Relaxed surfaces of Cs4RbBiNbO3 (Pca21)

Miller indices refer to the conventional cell with roughly a = 17.7 Å, b = 11.1 Å, c = 7.9 Å. A slab's termination, or an adsorbate's site, needn't be the most stable one. Unless it was free, the lattice is the bulk crystal's, which may come from another functional.

A (110) slab (8 Bi, 32 Cs, 8 Nb, 24 O and 8 Rb atoms), relaxed in r2SCAN+rVV10 with the first 44 atoms held:
80
Lattice="7.9197 0 0 0 21.0343 0 0 0 35.1715" pbc="T T F"
Rb 0.149 5.505 12.948
O 6.109 19.34 12.964
O 5.913 7.256 13.107
Rb 0.149 16.093 13.062
Rb 4.109 4.942 13.297
O 1.953 13.778 13.252
O 2.149 1.694 13.395
Rb 4.109 15.529 13.411
Cs 7.907 9.358 14.055
Cs 3.963 20.608 14.669
Bi 6.541 2.431 14.842
Nb 1.472 2.526 14.879
O 1.953 4.303 14.935
Nb 1.472 13.036 14.868
O 2.127 11.322 14.952
Bi 6.541 13.027 14.97
Cs 3.971 8.88 15.059
Cs 0.091 19.711 15.12
O 2.149 13.994 16.274
O 2.127 1.686 16.375
Cs 3.947 4.214 17.239
Cs 0.011 5.326 17.259
Cs 3.963 11.908 17.604
Cs 4.051 15.758 17.568
Cs 0.091 11.104 18.206
Cs 0.003 14.954 18.169
Cs 3.971 0.501 18.514
Cs 7.907 1.614 18.534
O 6.087 4.142 19.398
O 6.109 12.868 19.499
Cs 4.051 7.151 20.653
Cs 0.011 17.982 20.714
O 5.913 1.525 20.838
Bi 2.581 13.835 20.804
O 6.087 15.54 20.821
Nb 5.431 3.302 20.894
Bi 2.581 3.397 20.931
Nb 5.431 13.826 20.905
Cs 0.003 6.254 21.104
Cs 3.947 17.504 21.719
O 6.109 4.134 22.378
Rb 0.149 11.333 22.362
Rb 0.149 0.886 22.476
O 5.913 13.084 22.521
Cs 4.151 6.557 8.045
Cs 7.797 9.308 8.921
Cs 7.905 18.012 8.881
Cs 0.064 5.066 9.057
Cs 4.189 15.683 9.191
O 6.181 7.108 10.067
O 5.913 19.681 10.109
Cs 3.966 1.122 11.004
O 6.021 16.888 11.174
Bi 2.61 8.004 11.306
Cs 7.899 12.384 11.338
Nb 5.458 8.022 11.498
O 6.16 9.719 11.486
Nb 5.376 18.597 11.468
Cs 7.89 0.426 11.641
Bi 2.539 18.496 11.683
Cs 3.924 11.644 12.256
O 1.925 8.47 22.262
O 1.85 19.524 22.366
Rb 4.011 0.282 23.039
Rb 3.955 10.853 23.018
Cs 0.054 15.24 23.505
Nb 1.357 8.343 23.993
Bi 6.441 8.248 24.14
Nb 1.475 18.98 24.09
Cs 4.178 5.064 24.284
Bi 6.557 18.806 24.282
O 2.297 17.348 24.351
Cs 4.101 14.979 24.523
Cs 0.177 4.624 24.59
O 2.051 6.855 24.823
O 1.94 9.847 24.876
O 2.272 20.228 25.136
Cs 0.025 11.032 26.668
Cs 3.722 8.524 26.798
Cs 3.863 18.669 26.835

A (110) slab (12 Bi, 48 Cs, 12 Nb, 36 O and 12 Rb atoms), relaxed in r2SCAN+rVV10 with the first 42 atoms held:
120
Lattice="7.9197 0 0 0 21.0343 0 0 0 44.5854" pbc="T T F"
Cs 3.963 11.908 17.604
Cs 4.051 15.758 17.568
Cs 0.091 11.104 18.206
Cs 0.003 14.954 18.169
Cs 3.971 0.501 18.514
Cs 7.907 1.614 18.534
O 6.087 4.142 19.398
O 6.109 12.868 19.499
Cs 4.051 7.151 20.653
Cs 0.011 17.982 20.714
O 5.913 1.525 20.838
Bi 2.581 13.835 20.804
O 6.087 15.54 20.821
Nb 5.431 3.302 20.894
Bi 2.581 3.397 20.931
Nb 5.431 13.826 20.905
Cs 0.003 6.254 21.104
Cs 3.947 17.504 21.719
O 6.109 4.134 22.378
Rb 0.149 11.333 22.362
Rb 0.149 0.886 22.476
O 5.913 13.084 22.521
Rb 4.109 10.77 22.711
O 1.953 19.606 22.666
Rb 4.109 0.323 22.825
O 2.149 7.522 22.809
Cs 7.907 15.186 23.468
Cs 3.963 5.402 24.083
Bi 6.541 8.258 24.256
Nb 1.472 8.354 24.293
O 1.953 10.131 24.349
Nb 1.472 18.864 24.282
O 2.127 17.15 24.366
Bi 6.541 18.855 24.384
Cs 0.091 4.505 24.534
Cs 3.971 14.708 24.473
O 2.149 19.821 25.688
O 2.127 7.514 25.789
Cs 3.947 10.042 26.653
Cs 0.011 11.154 26.673
Cs 4.051 0.551 26.982
Cs 3.963 17.736 27.018
Cs 3.856 6.468 7.993
Cs 7.476 9.335 8.774
Cs 7.51 18.705 9.003
Cs 3.849 15.789 9.073
Cs 7.777 5.165 9.334
O 5.849 7.197 9.914
O 5.797 17.116 10.674
Cs 4.095 1.154 11.057
Bi 2.335 8.099 11.258
Cs 7.893 12.18 11.333
Nb 5.191 8.053 11.41
O 5.943 9.729 11.45
O 5.932 19.996 11.392
Cs 0.218 0.838 11.559
Bi 2.334 18.541 11.625
Nb 5.152 18.39 11.827
Cs 3.864 11.743 12.247
Rb 7.688 15.918 12.566
O 5.653 7.205 12.971
Rb 3.981 4.778 13.098
O 1.807 13.695 13.195
Rb 0.039 5.706 13.336
O 2.301 1.919 13.382
O 5.64 17.882 13.518
Rb 3.739 15.665 13.869
Cs 7.639 9.43 14.041
Cs 3.842 20.684 14.693
Bi 6.608 2.383 14.812
Cs 7.722 19.403 14.779
Nb 1.534 2.61 14.897
Nb 1.357 13.046 14.855
O 1.94 4.402 15.024
Cs 3.677 8.809 15.002
O 1.959 11.315 15.008
Bi 6.433 13.094 14.97
O 2.13 14.074 16.166
O 2.229 1.761 16.368
Cs 4.04 4.251 17.208
Cs 0.106 5.278 17.386
Cs 0.107 16.92 27.564
Cs 7.889 20.751 27.577
Cs 3.737 6.321 28.038
Cs 7.84 7.475 27.982
O 6.108 10.01 28.84
O 6.096 18.552 29.084
Cs 7.429 2.981 29.688
O 5.822 0.394 29.792
O 5.717 7.373 30.127
Bi 2.475 19.596 30.189
Nb 5.368 9.167 30.293
Nb 5.312 19.726 30.264
Bi 2.528 9.497 30.374
Cs 7.66 12.175 30.413
Cs 3.682 13.483 30.387
Cs 3.617 2.378 30.677
O 1.518 4.407 31.306
Rb 7.654 17.183 31.309
O 1.6 14.934 31.666
O 6.156 9.792 31.833
Rb 7.813 7.028 32.033
O 5.84 19.317 31.975
Rb 3.772 6.202 32.132
Rb 3.675 17.025 32.743
Cs 0.083 0.126 32.855
Nb 1.16 3.944 33.054
Bi 6.266 3.624 33.339
O 2.095 2.405 33.441
Nb 1.13 14.431 33.358
Bi 6.229 14.237 33.556
Cs 4.125 10.949 33.658
Cs 4.116 0.196 33.783
O 1.931 12.836 33.807
O 1.843 5.32 34.029
Cs 0.136 10.618 33.973
O 1.746 15.726 34.504
Cs 3.482 3.9 35.859
Cs 7.695 17.032 36.07
Cs 3.489 14.212 36.203

A (100) slab (4 Bi, 16 Cs, 4 Nb, 12 O and 4 Rb atoms), relaxed in r2SCAN+rVV10 with the first 20 atoms held:
40
Lattice="7.9197 0 0 0 11.0718 0 0 0 33.6021" pbc="T T F"
O 2.127 3.605 12.578
Cs 3.963 1.042 13.476
Bi 2.581 8.379 13.521
Nb 5.431 8.297 13.583
O 6.109 9.997 13.657
Cs 7.907 5.402 13.776
Cs 0.091 0.953 14.476
Cs 3.971 4.8 14.711
O 5.913 7.314 15.065
Rb 0.149 8.371 16.47
Rb 4.109 8.371 17.132
O 1.953 7.314 18.537
Cs 0.011 4.8 18.891
Cs 4.051 0.953 19.126
Cs 3.947 5.402 19.826
O 2.149 9.997 19.945
Nb 1.472 8.297 20.019
Cs 0.003 1.042 20.126
Bi 6.541 8.379 20.081
O 6.087 3.605 21.024
Rb 3.93 2.254 8.499
Cs 0.015 5.38 8.493
O 2.038 3.781 9.629
Cs 4.12 9.947 10.333
O 2.296 1.112 10.906
Cs 3.988 5.662 10.885
Bi 6.578 2.635 11.106
Nb 1.506 2.769 11.065
Cs 0.039 9.877 11.156
O 6.033 7.523 12.047
O 2.074 7.523 21.556
Cs 3.999 9.877 22.446
Bi 2.618 2.635 22.496
Nb 5.466 2.769 22.537
O 6.256 1.112 22.696
Cs 0.029 5.662 22.717
Cs 0.16 9.947 23.269
O 5.998 3.781 23.973
Rb 7.89 2.254 25.103
Cs 3.975 5.38 25.109

A (111) slab (8 Bi, 32 Cs, 8 Nb, 24 O and 8 Rb atoms), relaxed in r2SCAN+rVV10 with the first 34 atoms held:
80
Lattice="13.6127 0 0 4.6076 19.0092 0 0 0 28.1778" pbc="T T F"
Cs 15.92 11.448 11.849
O 11.135 0.514 12.016
Cs 0.697 0.885 12.026
O 2.742 3.165 11.992
O 11.143 14.314 12.074
O 5.046 13.137 12.161
Nb 3.799 4.595 12.454
Nb 12.919 14.097 12.461
Cs 10.061 11.494 12.606
Rb 13.629 17.815 12.612
Rb 4.628 8.284 12.685
Cs 8.387 14.961 12.697
Cs 13.616 4.664 12.828
O 2.719 6.05 12.786
O 13.213 12.339 12.909
O 7.091 11.15 13.028
O 10.909 3.302 13.077
Cs 7.757 4.146 13.383
Cs 16.614 14.871 13.64
O 4.787 4.142 13.927
O 13.439 15.164 13.869
Cs 13.112 9.589 14.25
Cs 3.759 1.309 14.495
Cs 11.53 0.8 15.025
Cs 7.634 9.455 15.316
Cs 6.062 12.97 15.272
Rb 11.325 16.1 15.417
Bi 7.6 0.911 15.467
Rb 2.324 6.569 15.491
Bi 3.22 10.386 15.549
Cs 10.809 4.566 15.864
Cs 13.834 13.025 16.005
Bi 9.904 12.658 16.274
Bi 0.916 3.123 16.357
Cs 3.906 11.812 8.333
Cs 8.383 3.238 8.405
Cs 2.611 2.704 9.012
Rb 6.591 8.804 9.235
Cs 12.044 11.626 9.151
Cs 10.605 15.487 9.342
Bi 12.237 3.139 9.443
Rb 15.745 18.382 9.351
Bi 7.809 12.541 9.482
Cs 1.679 6.731 9.82
Cs 5.11 15.282 10.095
Bi 14.526 14.778 10.164
Bi 5.521 5.271 10.265
Cs 10.156 6.207 10.855
O 5.003 10.414 10.901
O 8.853 2.302 11.111
Cs 6.12 1.431 11.428
Nb 10.629 2.239 11.607
Nb 6.103 11.731 11.603
Cs 5.353 3.876 16.792
O 4.197 0.049 17.346
O 14.386 7.998 17.483
Cs 5.926 18.269 17.525
Nb 6.005 0.078 17.701
Cs 11.23 9.104 17.831
Nb 15.163 9.644 17.789
O 11.506 1.103 17.915
O 13.779 10.849 17.991
O 6.533 12.049 18.213
O 11.213 17.413 18.174
Cs 14.295 17.767 18.246
Nb 12.838 2.232 18.514
Nb 8.342 11.84 18.511
O 8.645 10.051 18.698
Cs 5.611 9.183 18.813
Rb 9.342 15.474 18.883
O 6.261 1.358 18.973
Rb 13.812 5.808 19.004
Cs 3.826 12.559 18.971
Cs 9.069 2.597 19.068
O 12.005 3.707 19.199
O 2.685 9.697 19.202
O 0.393 1.374 19.613
Cs 3.221 1.869 19.597
Cs 11.974 12.42 19.759
O 9.056 12.845 19.86
